Relaxed structures: Si0.09375Ge0.90625/In0.0625Al0.9375As0.3125P0.6875 on GaAs(110)

Each layer is strained to the substrate's lattice, and an alloy is one quasirandom cell.

Bulk In0.0625Al0.9375As0.3125P0.6875, strained in its (110) plane (15 Al, 5 As, 1 In and 11 P atoms), relaxed in r2SCAN+rVV10:
32
Lattice="7.9917 0 0 0 11.302 0 0 0 7.771" pbc="T T T"
Al 7.95 11.287 0.93
P 1.888 4.197 0.963
As 6.101 4.197 0.964
Al 0.04 5.698 0.971
In 3.958 5.674 0.965
As 1.991 9.867 0.966
P 6.003 9.863 0.965
Al 4.04 11.254 0.969
As 3.991 1.424 2.929
As 7.991 1.399 2.94
Al 1.977 2.866 2.932
P 0.001 7.076 2.929
Al 6.016 8.478 2.931
Al 6.007 2.838 2.982
P 4.001 7.157 3.02
Al 1.981 8.45 2.975
P 1.993 4.285 4.865
P 5.998 4.288 4.866
Al 4.001 5.655 4.863
Al 7.988 5.655 4.857
P 1.98 9.886 4.864
P 6.012 9.886 4.863
Al 0.004 11.243 4.897
Al 3.991 11.214 4.86
Al 6.047 2.801 6.732
P 4.001 7.157 6.692
Al 1.987 8.441 6.74
As 3.992 1.426 6.785
P 7.99 1.399 6.772
Al 1.938 2.83 6.78
P 0.001 7.076 6.785
Al 6.009 8.47 6.783

A superlattice of the two layers (30 Al, 10 As, 58 Ge, 2 In, 22 P and 6 Si atoms), relaxed in r2SCAN:
128
Lattice="7.9917 0 0 0 11.302 0 0 0 31.433" pbc="T T T"
Ge 1.984 4.273 0.923
Ge 6.007 4.272 0.924
Ge 6.046 9.948 0.924
Ge 1.945 9.952 0.928
Ge 3.996 0.011 1.026
Si 0 0.093 0.995
Ge 3.997 5.687 0.993
Ge 7.99 5.713 0.979
Si 0 1.502 2.911
Ge 3.996 1.524 2.947
Ge 0.002 7.176 2.949
Ge 3.993 7.184 2.936
Ge 1.963 2.911 2.959
Ge 6.028 2.91 2.953
Ge 1.989 8.601 2.96
Ge 6.002 8.602 2.967
Ge 0.005 0.133 4.902
Ge 3.989 0.114 4.945
Ge 6 4.327 4.947
Ge 0.005 5.739 4.934
Ge 3.99 5.74 4.922
Ge 1.991 4.302 4.983
Ge 1.993 10.002 4.951
Ge 5.998 10.013 4.961
Ge 0.029 1.518 6.941
Ge 3.966 1.542 6.934
Ge 5.999 2.92 6.943
Ge -0.001 7.168 6.922
Ge 3.996 7.178 6.913
Ge 1.988 8.592 6.942
Si 1.992 2.923 6.955
Ge 6.003 8.595 6.951
Si 0.005 0.133 8.923
Ge 3.99 0.106 8.916
Ge 1.994 4.317 8.917
Ge 5.997 4.34 8.927
Ge 0.004 5.749 8.912
Ge 3.992 5.742 8.89
Ge 1.964 10.022 8.932
Ge 6.027 10.029 8.942
Si 0.002 1.509 10.846
Ge 3.995 1.52 10.902
Ge 1.968 2.905 10.933
Ge 6.024 2.902 10.908
Ge 0.004 7.157 10.913
Ge 3.991 7.161 10.871
Ge 1.995 8.579 10.91
Ge 5.996 8.582 10.934
Ge 0.007 0.155 12.821
Ge 3.986 0.131 12.904
Ge 6.004 4.33 12.907
Ge 3.993 5.734 12.853
Ge 0.002 5.751 12.914
Ge 1.984 10.027 12.878
Ge 6.006 10.035 12.92
Ge 1.986 4.304 12.974
Ge 6.007 2.829 14.845
Ge 3.995 7.186 14.807
Ge 1.971 8.539 14.812
Ge 0.033 1.435 14.902
Ge 3.958 1.469 14.95
Si 1.978 2.865 14.931
Ge 6.024 8.555 14.882
Ge 0.006 7.092 14.952
P 1.91 4.094 16.875
As 6.079 4.137 16.915
Al 0.05 5.597 16.92
In 3.948 5.636 16.86
As 2.002 9.814 16.914
P 5.994 9.809 16.911
Al 4.042 11.216 16.865
Al 7.948 11.21 16.858
Al 1.983 2.749 18.845
Al 6.01 8.366 18.846
As -0.001 1.301 18.882
As 3.994 1.324 18.866
Al 6.005 2.728 18.905
P 0.005 6.975 18.872
Al 1.988 8.336 18.893
P 4 7.055 18.965
P 1.992 4.188 20.763
P 6.001 4.193 20.778
Al 4.001 5.555 20.795
Al 7.99 5.557 20.788
P 1.98 9.789 20.772
P 6.013 9.785 20.77
Al 0.004 11.142 20.829
Al 3.993 11.109 20.783
Al 6.048 2.703 22.639
P 4 7.056 22.626
As 3.993 1.33 22.698
P 7.991 1.301 22.701
Al 1.938 2.73 22.675
P 0.002 6.982 22.704
Al 1.988 8.344 22.65
Al 6.008 8.37 22.687
P 1.886 4.099 24.622
As 6.104 4.099 24.638
As 1.993 9.775 24.641
P 6.003 9.77 24.63
Al 4.041 11.16 24.65
Al 7.95 11.191 24.63
Al 0.041 5.601 24.65
In 3.959 5.574 24.674
As 3.991 1.329 26.61
Al 1.975 2.765 26.58
P 0.001 6.988 26.597
Al 1.981 8.357 26.644
Al 6.015 8.382 26.585
As 0 1.296 26.652
Al 6.008 2.738 26.651
P 4 7.069 26.731
P 1.991 4.198 28.482
P 6.001 4.201 28.514
Al 7.99 5.556 28.51
P 1.986 9.778 28.535
P 6.006 9.779 28.505
Al 3.993 11.099 28.526
Al 3.997 5.556 28.568
Al 0.002 11.127 28.61
As 3.996 1.365 30.409
Al 1.951 2.767 30.397
Al 6.042 2.763 30.413
P 0 7.008 30.414
Al 1.99 8.375 30.448
Al 6.001 8.378 30.43
P 0 1.334 30.477
P 3.995 7.015 30.459
